Relaxed structures: Fm-3m Pt(100) on P4132 Nb3Al2C(100)

13 cells of Pt(100) on 2 of Nb3Al2C(100), with [05-1] along [011]; the film is strained by −0.2% and −0.2% in the plane and +0.4% along its normal. The learned potential PET-MAD placed the film on the substrate, for up to three pairs of terminations. DFT then relaxed up to 6 Å on each side of the interface, with the rest of the substrate held and the rest of the film rigid, and the same atoms of each slab alone.

The interface (Al28C14Nb42Pt78), relaxed in r2SCAN+rVV10:
162
Lattice="7.0812 7.0812 0 -7.0812 7.0812 0 0 0 38.4" pbc="T T F"
Al -4.86 9.173 7.638
Al 2.221 9.173 7.638
Nb -0.238 0.921 7.862
Nb -0.238 8.002 7.862
Nb 0.284 4.331 8.39
Al -2.228 5.972 8.447
Al 4.853 5.972 8.447
Nb 0.283 11.413 8.39
C -0.903 2.674 8.83
C -0.903 9.755 8.83
Nb -5.025 6.737 9.076
Nb 2.056 6.737 9.076
Al -4.041 4.046 9.213
Al 3.04 4.046 9.213
Nb -2.639 8.597 9.475
Nb 4.442 8.597 9.475
Nb 0.87 2.095 10.168
Nb 0.87 9.177 10.168
Al -0.485 6.569 10.267
Al -0.485 13.65 10.267
Nb -1.438 3.858 10.661
C -4.421 7.979 10.688
C 2.661 7.979 10.688
Nb -1.438 10.939 10.661
Al 1.28 4.802 11.057
Al 1.28 11.883 11.057
Nb -3.22 6.193 11.241
Nb 3.861 6.193 11.241
Nb -3.845 9.734 11.882
Nb 3.236 9.734 11.882
Al -1.275 8.349 12.053
Al 5.806 8.349 12.053
C -2.651 4.428 12.438
C -2.651 11.509 12.438
Nb -5.623 7.383 12.455
Nb 1.458 7.383 12.455
Al 0.497 3.045 12.848
Al 0.497 10.127 12.848
Nb -0.885 5.627 13.014
Nb -0.885 12.709 13.014
Nb -4.426 4.994 13.647
Nb 2.655 4.994 13.647
Al -3.042 7.58 13.829
Al 4.039 7.58 13.829
Nb -2.094 3.226 14.226
C 0.905 6.191 14.238
Nb -2.076 10.308 14.22
C 0.877 13.271 14.221
Al 2.275 2.283 14.604
Al 2.27 9.344 14.623
Nb -0.323 0.879 14.764
Nb -0.305 7.944 14.767
Nb 0.32 4.433 15.441
Nb 0.32 11.504 15.431
Al -2.278 5.787 15.579
Al 4.803 5.8 15.612
C -0.889 2.643 15.986
Nb -5.009 6.758 15.982
C -0.852 9.702 15.973
Nb 2.09 6.751 16.052
Al 3.015 4.053 16.44
Al 3.007 11.107 16.408
Nb -2.628 8.535 16.529
Nb 4.434 8.527 16.604
Nb 0.866 2.053 17.145
Nb 0.892 9.118 17.204
Al -0.497 6.597 17.294
Al -0.462 13.674 17.307
Nb -1.478 3.848 17.715
C -4.426 8.01 17.744
Nb -1.444 10.909 17.689
C 2.664 7.956 17.875
Nb -3.275 6.197 18.239
Al 1.259 4.813 18.311
Al 1.244 11.804 18.267
Nb 3.868 6.188 18.393
Nb -3.756 9.684 18.94
Nb 3.271 9.738 19.042
Al -1.261 1.282 19.131
Al -1.132 8.318 19.211
C -2.716 4.572 19.523
Nb -5.488 7.389 19.543
Pt -0.939 5.889 19.63
C -2.362 11.527 19.623
Pt -0.659 12.8 19.637
Pt 0.622 2.855 19.731
Nb 1.632 7.375 19.783
Pt 0.779 9.931 19.975
Pt -4.494 4.986 20.537
Pt -3.066 7.46 20.648
Pt -1.828 3.381 20.841
Pt -1.717 10.053 20.802
Pt 4.006 8.022 20.912
Pt 1.048 5.138 21.039
Pt 3.632 5.393 21.017
Pt -0.327 0.675 21.328
Pt -4.329 9.729 21.47
Pt -0.376 7.627 21.893
Pt 2.912 9.891 22.638
Pt 0.926 12.889 22.637
Pt 2.191 7.119 22.732
Pt 0.219 10.256 22.722
Pt -0.853 4.986 22.912
Pt -3.455 5.513 22.907
Pt 5.131 6.499 23.049
Pt -1.456 2.219 23.137
Pt -2.91 8.171 23.141
Pt 1.264 1.499 23.212
Pt -2.461 10.916 23.18
Pt 1.885 4.331 23.281
Pt 1.301 8.724 24.768
Pt 1.848 11.357 24.776
Pt -2.572 3.843 24.936
Pt 0.747 6.104 24.902
Pt -1.895 6.534 24.943
Pt 3.918 8.207 24.905
Pt -0.765 11.948 24.93
Pt -0.371 0.473 24.993
Pt 0.166 3.291 25.019
Pt 3.509 5.519 25.013
Pt -4.666 6.952 24.963
Pt -1.297 9.231 24.957
Pt -4.125 9.746 25.051
Pt 1.308 1.62 26.909
Pt -1.415 2.165 26.909
Pt 1.853 4.344 26.909
Pt -0.87 4.888 26.909
Pt -3.594 5.433 26.909
Pt 5.121 6.523 26.909
Pt 2.398 7.067 26.909
Pt -0.326 7.612 26.909
Pt -3.049 8.157 26.909
Pt 2.943 9.791 26.909
Pt 0.219 10.336 26.909
Pt -2.505 10.88 26.909
Pt 0.764 13.059 26.909
Pt -0.326 0.531 28.876
Pt 0.218 3.255 28.876
Pt -2.505 3.8 28.876
Pt 3.487 5.434 28.876
Pt 0.763 5.978 28.876
Pt -1.961 6.523 28.876
Pt -4.684 7.068 28.876
Pt 4.031 8.157 28.876
Pt 1.308 8.702 28.876
Pt -1.416 9.247 28.876
Pt -4.139 9.791 28.876
Pt 1.853 11.426 28.876
Pt -0.871 11.97 28.876
Pt 1.31 1.62 30.795
Pt -1.413 2.165 30.795
Pt 1.855 4.344 30.795
Pt -0.869 4.889 30.795
Pt -3.592 5.433 30.795
Pt 5.123 6.523 30.795
Pt 2.4 7.067 30.795
Pt -0.324 7.612 30.795
Pt -3.048 8.157 30.795
Pt 2.944 9.791 30.795
Pt 0.221 10.336 30.795
Pt -2.503 10.88 30.795
Pt 0.765 13.059 30.795

The strained slab of Fm-3m Pt(100) alone (Pt78), relaxed in r2SCAN+rVV10:
78
Lattice="7.0812 7.0812 0 -7.0812 7.0812 0 0 0 23.04" pbc="T T F"
Pt -0.343 0.546 6.672
Pt 0.202 3.27 6.671
Pt -2.521 3.814 6.672
Pt 3.47 5.448 6.672
Pt 0.747 5.993 6.672
Pt -1.977 6.538 6.671
Pt -4.7 7.082 6.672
Pt 4.015 8.172 6.672
Pt 1.292 8.716 6.672
Pt -1.432 9.261 6.672
Pt -4.156 9.806 6.672
Pt 1.836 11.44 6.672
Pt -0.887 11.985 6.672
Pt 1.291 1.634 8.586
Pt -1.432 2.179 8.586
Pt 1.836 4.358 8.586
Pt -0.888 4.903 8.586
Pt -3.611 5.447 8.586
Pt 5.104 6.537 8.586
Pt 2.38 7.081 8.586
Pt -0.343 7.626 8.586
Pt -3.067 8.171 8.586
Pt 2.925 9.805 8.586
Pt 0.202 10.35 8.586
Pt -2.522 10.894 8.586
Pt 0.746 13.073 8.586
Pt -0.344 0.543 10.539
Pt 0.201 3.267 10.54
Pt -2.523 3.812 10.539
Pt 3.469 5.446 10.539
Pt 0.745 5.99 10.539
Pt -1.978 6.535 10.539
Pt -4.702 7.08 10.539
Pt 4.014 8.169 10.539
Pt 1.29 8.714 10.539
Pt -1.433 9.259 10.539
Pt -4.157 9.803 10.539
Pt 1.835 11.438 10.539
Pt -0.889 11.982 10.539
Pt 1.29 1.632 12.501
Pt -1.434 2.177 12.501
Pt 1.834 4.355 12.501
Pt -0.889 4.9 12.501
Pt -3.613 5.445 12.501
Pt 5.103 6.534 12.501
Pt 2.379 7.079 12.501
Pt -0.345 7.624 12.501
Pt -3.068 8.168 12.501
Pt 2.924 9.802 12.501
Pt 0.2 10.347 12.501
Pt -2.523 10.892 12.501
Pt 0.745 13.071 12.501
Pt -0.345 0.543 14.468
Pt 0.2 3.266 14.468
Pt -2.524 3.811 14.468
Pt 3.468 5.445 14.468
Pt 0.744 5.99 14.468
Pt -1.979 6.535 14.468
Pt -4.703 7.079 14.468
Pt 4.013 8.169 14.468
Pt 1.289 8.713 14.468
Pt -1.435 9.258 14.468
Pt -4.158 9.803 14.468
Pt 1.834 11.437 14.468
Pt -0.89 11.982 14.468
Pt 1.291 1.632 16.386
Pt -1.432 2.177 16.386
Pt 1.836 4.356 16.386
Pt -0.888 4.9 16.386
Pt -3.611 5.445 16.386
Pt 5.104 6.534 16.386
Pt 2.381 7.079 16.386
Pt -0.343 7.624 16.386
Pt -3.066 8.168 16.386
Pt 2.925 9.803 16.386
Pt 0.202 10.347 16.386
Pt -2.522 10.892 16.386
Pt 0.747 13.071 16.386

The interface (Al28C14Nb42Pt78), relaxed in r2SCAN+rVV10:
162
Lattice="7.0812 7.0812 0 -7.0812 7.0812 0 0 0 36" pbc="T T F"
C -2.552 4.5 6.542
C -2.552 11.582 6.542
Nb -5.492 7.45 6.566
Nb 1.589 7.45 6.566
Al 0.4 2.97 6.705
Al 0.4 10.052 6.705
Nb -0.827 5.526 6.816
Nb -0.827 12.607 6.816
Nb -4.379 4.99 7.349
Nb 2.702 4.99 7.349
Al -2.957 7.614 7.61
Al 4.124 7.614 7.61
C -6.181 6.184 8.011
C 0.901 6.184 8.011
Nb -2.094 3.253 8.178
Nb -2.094 10.335 8.178
Al 2.28 2.288 8.473
Al 2.28 9.369 8.473
Nb -0.319 0.88 8.61
Nb -0.319 7.962 8.61
Nb 0.309 4.469 9.223
Nb 0.309 11.55 9.223
Al -2.279 5.838 9.425
Al 4.802 5.838 9.425
C -0.85 2.65 9.849
Nb -4.982 6.764 9.816
Nb 2.099 6.764 9.816
C -0.85 9.731 9.849
Al -4.04 4.067 10.206
Al 3.041 4.067 10.206
Nb -2.655 8.532 10.415
Nb 4.426 8.532 10.415
Nb 0.891 2.083 11.032
Nb 0.891 9.165 11.032
Al -0.497 6.584 11.203
Al 6.585 6.584 11.203
Nb -1.454 3.857 11.59
C -4.426 7.966 11.59
C 2.655 7.966 11.59
Nb -1.454 10.938 11.59
Al 1.272 4.813 11.977
Al 1.272 11.894 11.977
Nb -3.224 6.196 12.159
Nb 3.857 6.196 12.159
Nb -3.855 9.73 12.813
Nb 3.224 9.729 12.811
Al 5.813 8.335 12.995
Al -1.257 8.357 12.982
C -2.662 4.427 13.356
Nb -5.624 7.402 13.372
Nb 1.458 7.405 13.364
C -2.653 11.502 13.356
Al 0.502 3.041 13.755
Al 0.523 10.13 13.784
Nb -0.888 5.621 13.917
Nb -0.868 12.692 13.95
Nb -4.416 4.985 14.585
Nb 2.668 5.006 14.56
Al -3.055 7.606 14.721
Al 4.023 7.588 14.752
Nb -2.1 3.203 15.103
C 0.887 6.18 15.117
Nb -2.094 10.314 15.149
C -6.172 6.211 15.157
Al 2.247 2.278 15.564
Al 2.265 9.368 15.64
Nb -0.317 0.845 15.738
Nb -0.33 7.931 15.71
Nb 0.257 4.432 16.313
Al -2.264 5.826 16.381
Nb 0.344 11.558 16.369
Al 4.857 5.843 16.474
C -0.901 2.653 16.89
Nb -4.988 6.75 16.937
Nb 2.05 6.779 16.87
C -0.834 9.706 16.858
Al 2.97 4.127 17.246
Al -4.003 4.025 17.406
Nb -2.76 8.522 17.437
Nb 4.457 8.505 17.51
Nb 0.887 2.153 18.198
Al -0.474 6.813 18.209
Pt -1.727 11.038 18.167
Nb 0.645 9.481 18.451
Pt -1.406 3.682 18.66
Pt -2.846 5.914 18.727
Al -0.504 13.211 18.742
Pt 1.122 4.899 18.844
Pt 3.932 6.121 18.843
Pt 1.565 12.071 19.151
Pt 3.068 3.173 19.515
Pt -4.589 7.657 19.495
Pt 3.272 9.725 19.54
Pt -1.063 1.177 19.615
Pt 1.779 7.454 19.586
Pt -1.707 8.634 19.779
Pt -0.681 6.14 20.476
Pt -0.442 10.822 20.629
Pt 1.153 2.045 21.276
Pt -2.424 4.35 21.265
Pt 6.086 6.239 21.412
Pt 3.495 5.555 21.458
Pt 1.004 4.635 21.576
Pt -5.435 6.485 21.639
Pt -2.779 7.134 21.711
Pt 0.245 8.278 21.653
Pt 2.053 10.911 21.676
Pt 2.933 8.28 21.803
Pt -2.888 9.97 21.81
Pt -1.562 1.883 21.944
Pt -0.947 6.082 23.51
Pt 1.712 6.601 23.544
Pt 0.174 0.673 23.613
Pt -0.319 3.454 23.616
Pt 2.418 3.922 23.63
Pt -3.695 5.555 23.62
Pt -4.245 8.31 23.603
Pt -1.969 11.619 23.593
Pt 0.616 12.099 23.608
Pt 4.483 7.162 23.669
Pt -1.459 8.804 23.669
Pt 1.224 9.421 23.73
Pt 3.93 10.011 23.686
Pt -1.485 1.767 25.594
Pt 1.239 2.312 25.594
Pt -2.03 4.491 25.594
Pt 0.694 5.035 25.594
Pt 3.417 5.58 25.594
Pt -5.298 6.67 25.594
Pt -2.574 7.214 25.594
Pt 0.149 7.759 25.594
Pt 2.873 8.304 25.594
Pt -3.119 9.938 25.594
Pt -0.396 10.483 25.594
Pt 2.328 11.027 25.594
Pt -0.94 13.206 25.594
Pt 0.15 0.677 27.561
Pt -0.395 3.401 27.561
Pt 2.328 3.945 27.561
Pt -3.663 5.58 27.561
Pt -0.94 6.124 27.561
Pt 1.784 6.669 27.561
Pt 4.507 7.214 27.561
Pt -4.208 8.303 27.561
Pt -1.484 8.848 27.561
Pt 1.239 9.393 27.561
Pt 3.963 9.937 27.561
Pt -2.029 11.571 27.561
Pt 0.694 12.116 27.561
Pt -1.485 1.769 29.479
Pt 1.239 2.314 29.479
Pt -2.029 4.492 29.479
Pt 0.694 5.037 29.479
Pt 3.418 5.582 29.479
Pt -5.298 6.671 29.479
Pt -2.574 7.216 29.479
Pt 0.149 7.761 29.479
Pt 2.873 8.305 29.479
Pt -3.119 9.94 29.479
Pt -0.395 10.484 29.479
Pt 2.328 11.029 29.479
Pt -0.94 13.208 29.479

The interface (Al28C14Nb42Pt78), relaxed in r2SCAN+rVV10:
162
Lattice="7.0812 7.0812 0 -7.0812 7.0812 0 0 0 36" pbc="T T F"
Nb -3.674 9.784 6.533
Nb 3.408 9.784 6.533
Al -1.211 1.227 6.628
Al -1.211 8.309 6.628
C -2.685 4.335 7.029
C -2.685 11.416 7.029
Nb -5.634 7.479 7.211
Nb 1.447 7.479 7.211
Al 0.618 3.098 7.282
Al 0.618 10.18 7.282
Nb -1.05 5.552 7.53
Nb -1.05 12.633 7.53
Nb -4.407 5.018 8.171
Nb 2.674 5.018 8.171
Al -3.059 7.577 8.336
Al 4.022 7.577 8.336
C 0.828 6.151 8.667
C 0.828 13.232 8.667
Nb -2.078 3.198 8.819
Nb -2.078 10.279 8.819
Al 2.272 2.285 9.147
Al 2.272 9.366 9.147
Nb -0.31 0.871 9.338
Nb -0.31 7.952 9.338
Nb 0.309 4.458 9.923
Nb 0.309 11.539 9.923
Al -2.277 5.825 10.113
Al 4.804 5.825 10.113
C -0.851 2.649 10.525
Nb -5.009 6.78 10.498
Nb 2.072 6.78 10.498
C -0.85 9.731 10.525
Al -4.047 4.059 10.896
Al 3.035 4.059 10.896
Nb -2.651 8.54 11.111
Nb 4.43 8.54 11.111
Nb 0.885 2.087 11.714
Nb 0.885 9.168 11.714
Al -0.498 6.583 11.896
Al 6.583 6.583 11.896
Nb -1.454 3.857 12.282
C -4.426 7.966 12.282
C 2.655 7.966 12.282
Nb -1.454 10.938 12.282
Al 1.272 4.813 12.669
Al 1.272 11.894 12.669
Nb -3.219 6.208 12.842
Nb 3.862 6.219 12.829
Nb -3.872 9.762 13.437
Nb 3.218 9.735 13.473
Al -1.255 1.256 13.698
Al -1.242 8.367 13.662
C -2.647 4.47 14.039
C 4.414 4.507 14.012
Nb -5.614 7.4 14.095
Nb 1.467 7.421 14.117
Al 0.501 3.054 14.442
Al 0.538 10.15 14.456
Nb -0.84 5.633 14.662
Nb -0.83 12.719 14.663
Nb 2.632 5.013 15.238
Nb -4.384 4.996 15.274
Al -3.004 7.572 15.408
Al 4.055 7.555 15.471
Nb -2.078 3.205 15.694
Nb -2.089 10.335 15.655
C 0.872 13.238 15.927
C 0.794 6.142 15.95
Al -4.779 9.358 16.091
Al 2.318 9.413 16.207
Nb -0.262 8.123 16.409
Nb -0.3 0.911 16.562
Nb 0.22 4.248 17.113
Nb 0.321 11.417 17.118
Al 4.924 5.805 17.181
Al -2.095 5.981 17.244
Nb 2.04 6.726 17.539
C -1.205 9.981 17.518
C -1.332 2.655 17.575
Nb -4.941 6.722 17.551
Al 3.035 4.104 17.832
Nb -2.675 8.63 18.009
Al -3.629 4.037 18.069
Pt 1.645 2.169 18.431
Nb 4.412 8.37 18.552
Pt 1.754 9.155 18.59
Pt 6.481 6.491 19.006
Pt -0.235 7.269 19.014
Pt 1.198 4.997 19.448
Pt 3.839 5.891 19.424
Pt -0.656 10.016 19.442
Pt 1.548 11.791 19.44
Pt -0.698 2.752 19.494
Pt -1.831 5.161 19.547
Pt -3.289 10.336 20.033
Pt -5.32 7.212 20.122
Pt -2.719 7.595 20.295
Pt 3.693 10.201 20.487
Pt 1.83 7.29 21.052
Pt 4.516 7.772 21.246
Pt 1.177 9.877 21.483
Pt -0.007 1.284 21.674
Pt -0.372 4.006 21.729
Pt 4.99 5.043 21.725
Pt -3.745 5.613 21.665
Pt -0.757 6.645 21.747
Pt 0.51 12.592 21.746
Pt 2.296 4.607 21.812
Pt -4.387 8.854 21.93
Pt -1.478 9.355 21.882
Pt 2.861 8.788 23.326
Pt -1.646 2.27 23.552
Pt -2.102 4.917 23.62
Pt 3.36 6.208 23.639
Pt 6.034 6.679 23.643
Pt -5.357 7.083 23.649
Pt 0.228 8.281 23.638
Pt 2.289 11.384 23.642
Pt 1.109 2.834 23.712
Pt 0.665 5.589 23.697
Pt -2.614 7.622 23.659
Pt -3.183 10.469 23.718
Pt -0.419 10.989 23.685
Pt 0.09 1.172 25.608
Pt -3.179 3.351 25.608
Pt -0.455 3.896 25.608
Pt 2.268 4.44 25.608
Pt -3.723 6.074 25.608
Pt -1 6.619 25.608
Pt 1.724 7.164 25.608
Pt 4.447 7.709 25.608
Pt -4.268 8.798 25.608
Pt -1.545 9.343 25.608
Pt 1.179 9.887 25.608
Pt -2.089 12.066 25.608
Pt 0.634 12.611 25.608
Pt -1.544 2.261 27.575
Pt 1.179 2.805 27.575
Pt -2.089 4.984 27.575
Pt 0.635 5.529 27.575
Pt 3.358 6.074 27.575
Pt 6.082 6.619 27.575
Pt -5.357 7.163 27.575
Pt -2.634 7.708 27.575
Pt 0.09 8.253 27.575
Pt 2.814 8.797 27.575
Pt -3.178 10.432 27.575
Pt -0.455 10.976 27.575
Pt 2.269 11.521 27.575
Pt 0.09 1.174 29.493
Pt -3.179 3.353 29.493
Pt -0.455 3.897 29.493
Pt 2.269 4.442 29.493
Pt -3.723 6.076 29.493
Pt -1 6.621 29.493
Pt 1.724 7.165 29.493
Pt 4.447 7.71 29.493
Pt -4.268 8.8 29.493
Pt -1.544 9.344 29.493
Pt 1.179 9.889 29.493
Pt -2.089 12.068 29.493
Pt 0.634 12.613 29.493
